Relaxed structures from a DFT study of AlH(CH3) adsorbed on Al-terminated θ-CuAl2(001)

They can include metastable forms and reference structures, such as a clean host or a free molecule. Learned potentials proposed many of the starting structures, and made any amorphous part.

A slab (Al65CCu24H4), relaxed in rev-vdW-DF2 with the first 48 atoms held:
94
Lattice="12.0884 0 0 0 12.0884 0 0 0 25" pbc="T T F"
Al 3.979 0.957 6
Al 10.023 0.957 6
Al 0.957 2.065 6
Al 7.001 2.065 6
Al 5.088 3.979 6
Al 11.132 3.979 6
Al 2.065 5.088 6
Al 8.11 5.088 6
Al 3.979 7.001 6
Al 10.023 7.001 6
Al 0.957 8.11 6
Al 7.001 8.11 6
Al 5.088 10.023 6
Al 11.132 10.023 6
Al 2.065 11.132 6
Al 8.11 11.132 6
Cu 0 0 7.218
Cu 6.044 0 7.218
Cu 3.022 3.022 7.218
Cu 9.066 3.022 7.218
Cu 0 6.044 7.218
Cu 6.044 6.044 7.218
Cu 3.022 9.066 7.218
Cu 9.066 9.066 7.218
Al 2.065 0.957 8.435
Al 8.11 0.957 8.435
Al 5.088 2.065 8.435
Al 11.132 2.065 8.435
Al 0.957 3.979 8.435
Al 7.001 3.979 8.435
Al 3.979 5.088 8.435
Al 10.023 5.088 8.435
Al 2.065 7.001 8.435
Al 8.11 7.001 8.435
Al 5.088 8.11 8.435
Al 11.132 8.11 8.435
Al 0.957 10.023 8.435
Al 7.001 10.023 8.435
Al 3.979 11.132 8.435
Al 10.023 11.132 8.435
Cu 0 0 9.653
Cu 6.044 0 9.653
Cu 3.022 3.022 9.653
Cu 9.066 3.022 9.653
Cu 0 6.044 9.653
Cu 6.044 6.044 9.653
Cu 3.022 9.066 9.653
Cu 9.066 9.066 9.653
Al 3.958 0.951 10.806
Al 10.064 1.004 10.849
Al 6.986 2.075 10.804
Al 5.088 3.955 10.802
Al 2.018 5.047 10.849
Al 8.115 5.097 10.829
Al 3.934 6.964 10.804
Al 10.013 6.995 10.828
Al 0.947 8.125 10.804
Al 6.978 8.132 10.806
Al 5.086 10.025 10.842
Al 11.155 10.023 10.802
Al 2.071 11.153 10.806
Al 8.146 11.176 10.805
Al 0.946 2.076 10.92
Al 11.159 3.952 10.869
Cu 0.015 0.032 12.131
Cu 2.99 3.006 12.131
Cu 9.059 3.041 12.13
Cu 6.027 6.037 12.117
Cu 12.07 6.052 12.13
Cu 3.029 9.076 12.126
Cu 9.073 9.084 12.117
Cu 6.034 12.082 12.126
Al 8.099 0.929 13.095
Al 5.059 2.051 13.133
Al 6.917 3.921 13.09
Al 3.966 5.107 13.093
Al 9.953 5.157 13.102
Al 2.092 7.011 13.095
Al 8.104 7.006 13.109
Al 5.123 8.136 13.093
Al 11.19 8.193 13.091
Al 6.975 9.987 13.093
Al 0.97 10.051 13.132
Al 10.003 11.144 13.094
Al 3.846 11.264 13.062
Al 1.991 1.031 13.358
Al 10.781 1.787 13.426
Al 1.233 4.328 13.425
H 1.565 1.454 14.985
Al 0.33 2.69 15.234
C 0.109 2.91 17.181
H 11.432 3.672 17.394
H 11.879 1.969 17.655
H 1.048 3.232 17.654

A slab (Al65CCu24H4), relaxed in rev-vdW-DF2 with the first 48 atoms held:
94
Lattice="12.0884 0 0 0 12.0884 0 0 0 25" pbc="T T F"
Al 3.979 0.957 6
Al 10.023 0.957 6
Al 0.957 2.065 6
Al 7.001 2.065 6
Al 5.088 3.979 6
Al 11.132 3.979 6
Al 2.065 5.088 6
Al 8.11 5.088 6
Al 3.979 7.001 6
Al 10.023 7.001 6
Al 0.957 8.11 6
Al 7.001 8.11 6
Al 5.088 10.023 6
Al 11.132 10.023 6
Al 2.065 11.132 6
Al 8.11 11.132 6
Cu 0 0 7.218
Cu 6.044 0 7.218
Cu 3.022 3.022 7.218
Cu 9.066 3.022 7.218
Cu 0 6.044 7.218
Cu 6.044 6.044 7.218
Cu 3.022 9.066 7.218
Cu 9.066 9.066 7.218
Al 2.065 0.957 8.435
Al 8.11 0.957 8.435
Al 5.088 2.065 8.435
Al 11.132 2.065 8.435
Al 0.957 3.979 8.435
Al 7.001 3.979 8.435
Al 3.979 5.088 8.435
Al 10.023 5.088 8.435
Al 2.065 7.001 8.435
Al 8.11 7.001 8.435
Al 5.088 8.11 8.435
Al 11.132 8.11 8.435
Al 0.957 10.023 8.435
Al 7.001 10.023 8.435
Al 3.979 11.132 8.435
Al 10.023 11.132 8.435
Cu 0 0 9.653
Cu 6.044 0 9.653
Cu 3.022 3.022 9.653
Cu 9.066 3.022 9.653
Cu 0 6.044 9.653
Cu 6.044 6.044 9.653
Cu 3.022 9.066 9.653
Cu 9.066 9.066 9.653
Al 3.969 0.966 10.826
Al 10.024 0.952 10.819
Al 0.945 2.073 10.79
Al 6.991 2.078 10.818
Al 5.097 3.977 10.811
Al 11.148 3.962 10.817
Al 8.127 5.093 10.802
Al 3.957 6.987 10.803
Al 10.018 6.98 10.825
Al 6.991 8.118 10.815
Al 5.106 10.017 10.825
Al 11.161 10.013 10.785
Al 8.123 11.146 10.818
Al 2.083 11.164 10.795
Al 2.048 5.101 10.903
Al 0.985 8.1 10.851
Cu 6.045 0.004 12.132
Cu 9.072 3.005 12.117
Cu 3.031 3.053 12.14
Cu 6.068 6.045 12.103
Cu 3.055 9.123 12.107
Cu 9.055 9.064 12.115
Cu 0.003 12.083 12.102
Cu 0.002 6.031 12.167
Al 11.183 8.268 13.048
Al 8.155 0.906 13.099
Al 2.03 0.995 13.13
Al 5.142 2.119 13.102
Al 11.174 2.08 13.082
Al 7.002 3.968 13.105
Al 9.982 5.063 13.138
Al 3.978 5.167 13.072
Al 8.157 6.953 13.091
Al 5.101 8.101 13.122
Al 6.946 9.967 13.092
Al 0.997 10.057 13.114
Al 10.013 11.142 13.1
Al 3.913 11.246 13.085
Al 0.976 3.864 13.242
Al 2.207 7.165 13.258
Al 0.299 6.095 14.665
H 1.158 4.564 14.829
H 10.704 7.161 16.319
C 11.436 6.341 16.38
H 10.902 5.423 16.668
H 0.072 6.584 17.172

A slab (Al65CCu24H4), relaxed in rev-vdW-DF2 with the first 48 atoms held:
94
Lattice="12.0884 0 0 0 12.0884 0 0 0 25" pbc="T T F"
Al 3.979 0.957 6
Al 10.023 0.957 6
Al 0.957 2.065 6
Al 7.001 2.065 6
Al 5.088 3.979 6
Al 11.132 3.979 6
Al 2.065 5.088 6
Al 8.11 5.088 6
Al 3.979 7.001 6
Al 10.023 7.001 6
Al 0.957 8.11 6
Al 7.001 8.11 6
Al 5.088 10.023 6
Al 11.132 10.023 6
Al 2.065 11.132 6
Al 8.11 11.132 6
Cu 0 0 7.218
Cu 6.044 0 7.218
Cu 3.022 3.022 7.218
Cu 9.066 3.022 7.218
Cu 0 6.044 7.218
Cu 6.044 6.044 7.218
Cu 3.022 9.066 7.218
Cu 9.066 9.066 7.218
Al 2.065 0.957 8.435
Al 8.11 0.957 8.435
Al 5.088 2.065 8.435
Al 11.132 2.065 8.435
Al 0.957 3.979 8.435
Al 7.001 3.979 8.435
Al 3.979 5.088 8.435
Al 10.023 5.088 8.435
Al 2.065 7.001 8.435
Al 8.11 7.001 8.435
Al 5.088 8.11 8.435
Al 11.132 8.11 8.435
Al 0.957 10.023 8.435
Al 7.001 10.023 8.435
Al 3.979 11.132 8.435
Al 10.023 11.132 8.435
Cu 0 0 9.653
Cu 6.044 0 9.653
Cu 3.022 3.022 9.653
Cu 9.066 3.022 9.653
Cu 0 6.044 9.653
Cu 6.044 6.044 9.653
Cu 3.022 9.066 9.653
Cu 9.066 9.066 9.653
Al 3.969 0.944 10.818
Al 10.011 0.949 10.79
Al 0.947 2.057 10.826
Al 7.002 2.071 10.819
Al 11.149 3.947 10.795
Al 5.101 3.964 10.818
Al 2.084 5.093 10.825
Al 8.139 5.097 10.785
Al 3.97 6.992 10.815
Al 10.051 7.01 10.85
Al 0.935 8.123 10.803
Al 6.995 8.131 10.825
Al 5.104 10.017 10.803
Al 2.075 11.133 10.811
Al 8.126 11.148 10.818
Al 11.114 10.01 10.903
Cu 6.05 0.017 12.117
Cu 3.023 3.018 12.132
Cu 9.069 3.027 12.102
Cu 0.033 5.988 12.107
Cu 6.033 6.046 12.115
Cu 3.046 9.066 12.103
Cu 0.009 12.057 12.141
Cu 9.068 9.079 12.166
Al 8.161 6.842 13.047
Al 2.12 0.903 13.102
Al 8.152 0.942 13.082
Al 11.096 2.027 13.13
Al 5.133 2.117 13.099
Al 0.89 3.865 13.085
Al 6.991 3.969 13.1
Al 3.925 5.143 13.093
Al 10.064 5.053 13.114
Al 2.079 7.009 13.122
Al 5.136 8.159 13.091
Al 0.957 9.944 13.072
Al 6.961 10.049 13.139
Al 3.979 11.142 13.105
Al 10.042 11.246 13.243
Al 11.274 7.946 13.257
Al 9.363 9.014 14.665
H 10.222 10.546 14.83
H 7.649 7.973 16.302
C 8.415 8.758 16.379
H 7.923 9.69 16.697
H 9.134 8.463 17.159

A slab (Al65CCu24H4), relaxed in rev-vdW-DF2 with the first 48 atoms held:
94
Lattice="12.0884 0 0 0 12.0884 0 0 0 25" pbc="T T F"
Al 3.979 0.957 6
Al 10.023 0.957 6
Al 0.957 2.065 6
Al 7.001 2.065 6
Al 5.088 3.979 6
Al 11.132 3.979 6
Al 2.065 5.088 6
Al 8.11 5.088 6
Al 3.979 7.001 6
Al 10.023 7.001 6
Al 0.957 8.11 6
Al 7.001 8.11 6
Al 5.088 10.023 6
Al 11.132 10.023 6
Al 2.065 11.132 6
Al 8.11 11.132 6
Cu 0 0 7.218
Cu 6.044 0 7.218
Cu 3.022 3.022 7.218
Cu 9.066 3.022 7.218
Cu 0 6.044 7.218
Cu 6.044 6.044 7.218
Cu 3.022 9.066 7.218
Cu 9.066 9.066 7.218
Al 2.065 0.957 8.435
Al 8.11 0.957 8.435
Al 5.088 2.065 8.435
Al 11.132 2.065 8.435
Al 0.957 3.979 8.435
Al 7.001 3.979 8.435
Al 3.979 5.088 8.435
Al 10.023 5.088 8.435
Al 2.065 7.001 8.435
Al 8.11 7.001 8.435
Al 5.088 8.11 8.435
Al 11.132 8.11 8.435
Al 0.957 10.023 8.435
Al 7.001 10.023 8.435
Al 3.979 11.132 8.435
Al 10.023 11.132 8.435
Cu 0 0 9.653
Cu 6.044 0 9.653
Cu 3.022 3.022 9.653
Cu 9.066 3.022 9.653
Cu 0 6.044 9.653
Cu 6.044 6.044 9.653
Cu 3.022 9.066 9.653
Cu 9.066 9.066 9.653
Al 3.966 0.947 10.818
Al 10.014 0.947 10.815
Al 0.951 2.082 10.803
Al 6.986 2.079 10.817
Al 5.093 3.98 10.819
Al 11.153 3.973 10.825
Al 2.082 5.104 10.818
Al 8.119 5.117 10.785
Al 3.971 6.989 10.79
Al 10.032 7.029 10.85
Al 6.969 8.127 10.795
Al 5.079 10.013 10.826
Al 11.145 10.001 10.803
Al 2.067 11.141 10.811
Al 8.115 11.151 10.825
Al 0.944 8.092 10.903
Cu 0 0.024 12.103
Cu 6.04 0.001 12.132
Cu 3.039 3.028 12.118
Cu 9.068 3.011 12.115
Cu 6.049 6.047 12.102
Cu 2.991 9.075 12.141
Cu 9.01 9.099 12.107
Cu 0.012 6.046 12.166
Al 9.863 5.139 13.046
Al 8.165 0.903 13.093
Al 2.076 0.957 13.105
Al 5.139 2.111 13.099
Al 11.181 2.114 13.091
Al 0.982 3.939 13.139
Al 6.991 3.969 13.1
Al 3.963 5.13 13.082
Al 8.075 7.042 13.114
Al 5.049 8.074 13.13
Al 0.878 10.024 13.073
Al 6.887 9.957 13.085
Al 10.031 11.145 13.122
Al 3.926 11.186 13.102
Al 2.178 7.02 13.244
Al 10.969 8.253 13.256
Al 12.034 6.341 14.664
H 1.478 7.198 14.831
H 10.975 4.639 16.302
C 11.77 5.395 16.379
H 0.607 4.891 16.696
H 11.484 6.118 17.159

A slab (Al65CCu24H4), relaxed in rev-vdW-DF2 with the first 48 atoms held:
94
Lattice="12.0884 0 0 0 12.0884 0 0 0 25" pbc="T T F"
Al 3.979 0.957 6
Al 10.023 0.957 6
Al 0.957 2.065 6
Al 7.001 2.065 6
Al 5.088 3.979 6
Al 11.132 3.979 6
Al 2.065 5.088 6
Al 8.11 5.088 6
Al 3.979 7.001 6
Al 10.023 7.001 6
Al 0.957 8.11 6
Al 7.001 8.11 6
Al 5.088 10.023 6
Al 11.132 10.023 6
Al 2.065 11.132 6
Al 8.11 11.132 6
Cu 0 0 7.218
Cu 6.044 0 7.218
Cu 3.022 3.022 7.218
Cu 9.066 3.022 7.218
Cu 0 6.044 7.218
Cu 6.044 6.044 7.218
Cu 3.022 9.066 7.218
Cu 9.066 9.066 7.218
Al 2.065 0.957 8.435
Al 8.11 0.957 8.435
Al 5.088 2.065 8.435
Al 11.132 2.065 8.435
Al 0.957 3.979 8.435
Al 7.001 3.979 8.435
Al 3.979 5.088 8.435
Al 10.023 5.088 8.435
Al 2.065 7.001 8.435
Al 8.11 7.001 8.435
Al 5.088 8.11 8.435
Al 11.132 8.11 8.435
Al 0.957 10.023 8.435
Al 7.001 10.023 8.435
Al 3.979 11.132 8.435
Al 10.023 11.132 8.435
Cu 0 0 9.653
Cu 6.044 0 9.653
Cu 3.022 3.022 9.653
Cu 9.066 3.022 9.653
Cu 0 6.044 9.653
Cu 6.044 6.044 9.653
Cu 3.022 9.066 9.653
Cu 9.066 9.066 9.653
Al 3.975 0.927 10.802
Al 10.008 0.936 10.811
Al 0.963 2.057 10.844
Al 6.985 2.058 10.818
Al 5.093 3.951 10.815
Al 11.148 3.96 10.816
Al 2.07 5.088 10.813
Al 8.109 5.095 10.826
Al 3.963 6.985 10.798
Al 10.002 6.992 10.818
Al 0.945 8.126 10.809
Al 6.965 8.131 10.801
Al 11.142 10.017 10.818
Al 2.092 11.127 10.811
Al 8.102 11.126 10.833
Al 5.058 10.038 10.91
Cu 0.014 0.001 12.129
Cu 3.017 2.986 12.133
Cu 9.062 3.018 12.124
Cu 6.027 6.02 12.126
Cu 12.07 6.046 12.123
Cu 3.039 9.055 12.127
Cu 9.064 9.064 12.12
Cu 6.032 12.063 12.116
Al 2.22 0.787 13.053
Al 8.12 0.922 13.113
Al 5.094 2.028 13.13
Al 11.164 2.101 13.098
Al 6.943 3.902 13.094
Al 0.928 3.958 13.114
Al 3.916 5.086 13.084
Al 9.956 5.137 13.088
Al 2.061 6.967 13.091
Al 8.096 6.996 13.118
Al 11.18 8.166 13.091
Al 6.921 9.886 13.066
Al 0.965 10.009 13.122
Al 9.992 11.168 13.104
Al 4.938 7.904 13.267
Al 4.089 11.005 13.474
H 4.726 8.01 14.995
Al 5.376 9.638 15.278
C 6.178 9.617 17.079
H 6.876 8.774 17.189
H 6.733 10.549 17.265
H 5.402 9.522 17.854
